Crystal record: ZnIrBr6 (P3)

ZnIrBr6 was built from ZnIrF6 (R-3; itself a constructed crystal) by replacing F by Br, then rearranging the Zn and Ir atoms into a pattern of space group P3.

Method
We optimised the atoms and lattice with plane-wave r2SCAN in VASP, keeping the symmetry. For comparison we relaxed it with PBEsol (VASP).

Computing times, on virtual CPUs of a shared Intel Xeon server
Method | k-points | One run
r2SCAN (VASP) | 6×6×2 | not given
r2SCAN (GPAW) | 6×6×2 | 38 min on 8 CPUs
PBEsol (VASP) | 6×6×2 | not given
One run is the wall time to compute the 24-atom cell from scratch, at fixed geometry with those k-points, plus any analysis of its bands, orbitals and charges, which differs between methods.

An atom moved by 2.5 Å as the cell relaxed, so its bonds may not be those that it was built with. A machine-learned potential finds that this structure, once disturbed, distorts and gains at least 34 meV per atom. The formation energy's elemental references include the Br2 molecule. The density of states is a broadened average over interpolated bands, and can be 20% or more from the value at the Fermi level itself.

Structure
data_ZnIrBr6
_symmetry_space_group_name_H-M 'P3'
_symmetry_Int_Tables_number 143
_cell_length_a 6.472
_cell_length_b 6.472
_cell_length_c 17.879
_cell_angle_alpha 90
_cell_angle_beta 90
_cell_angle_gamma 120
loop_
_atom_site_label
_atom_site_fract_x
_atom_site_fract_y
_atom_site_fract_z
Br1 0.3064 0.328 0.4139
Br2 0.6663 0.0026 0.7527
Br3 0.0209 0.6578 0.0797
Br4 0.0141 0.3659 0.6001
Br5 0.3195 0.0189 0.9052
Br6 0.0045 0.3469 0.2405
Zn1 0.6667 0.3333 0.1457
Zn2 0 0 0.3316
Ir1 0.3333 0.6667 0.6775
Zn3 0.6667 0.3333 0.4056
Ir2 0 0 0.8284
Ir3 0.3333 0.6667 0.1615

Properties
Formation energy (eV/atom): r2SCAN gives −0.616, PBEsol gives −0.532
Volume per atom (Å³): r2SCAN gives 27.02, PBEsol gives 25.71
Density of states within 0.4 eV of E_F (states/eV per atom): r2SCAN gives 0.63, PBEsol gives 0.58

It has no band gap in r2SCAN, and the states at the Fermi level are mainly Br p and Ir d. The hybrid HSE06 in the program VASP has no result, as it failed a test of convergence.

Stability
At 0 K, the machine-learned potential PET-OMAD-S finds no imaginary vibration at the zone centre. In r2SCAN another ordering, of space group P-3, lies 4 meV/atom lower.